Relaxed structures: Fm-3m Ir(111) on P21/c MoO2(010)

4 cells of Ir(111) on 1 of MoO2(010), with [1-10] along [100]; the film is strained by +4.0% and +1.8% in the plane and −1.3% along its normal. The learned potential PET-MAD placed the film on the substrate, for up to three pairs of terminations. DFT then relaxed up to 6 Å on each side of the interface, with the rest of the substrate held and the rest of the film rigid, and the same atoms of each slab alone.

The strained slab of Fm-3m Ir(111) alone (Ir24), relaxed in r2SCAN+rVV10:
24
Lattice="5.5338 0 0 -2.6986 4.8711 0 0 0 24" pbc="T T F"
Ir 0.146 1.622 6.618
Ir 2.913 1.623 6.618
Ir -1.203 4.058 6.618
Ir 1.563 4.058 6.618
Ir 0.1 0.019 8.741
Ir 2.866 0.019 8.741
Ir -1.25 2.455 8.741
Ir 1.517 2.454 8.741
Ir 1.486 0.84 10.91
Ir 4.253 0.84 10.91
Ir 0.136 3.276 10.91
Ir 2.903 3.276 10.91
Ir 0.109 1.657 13.106
Ir 2.875 1.657 13.106
Ir -1.241 4.092 13.106
Ir 1.526 4.092 13.106
Ir 0.078 0.04 15.284
Ir 2.845 0.04 15.284
Ir -1.271 2.476 15.284
Ir 1.496 2.476 15.284
Ir 1.465 0.86 17.401
Ir 4.231 0.86 17.401
Ir 0.115 3.296 17.401
Ir 2.882 3.296 17.401
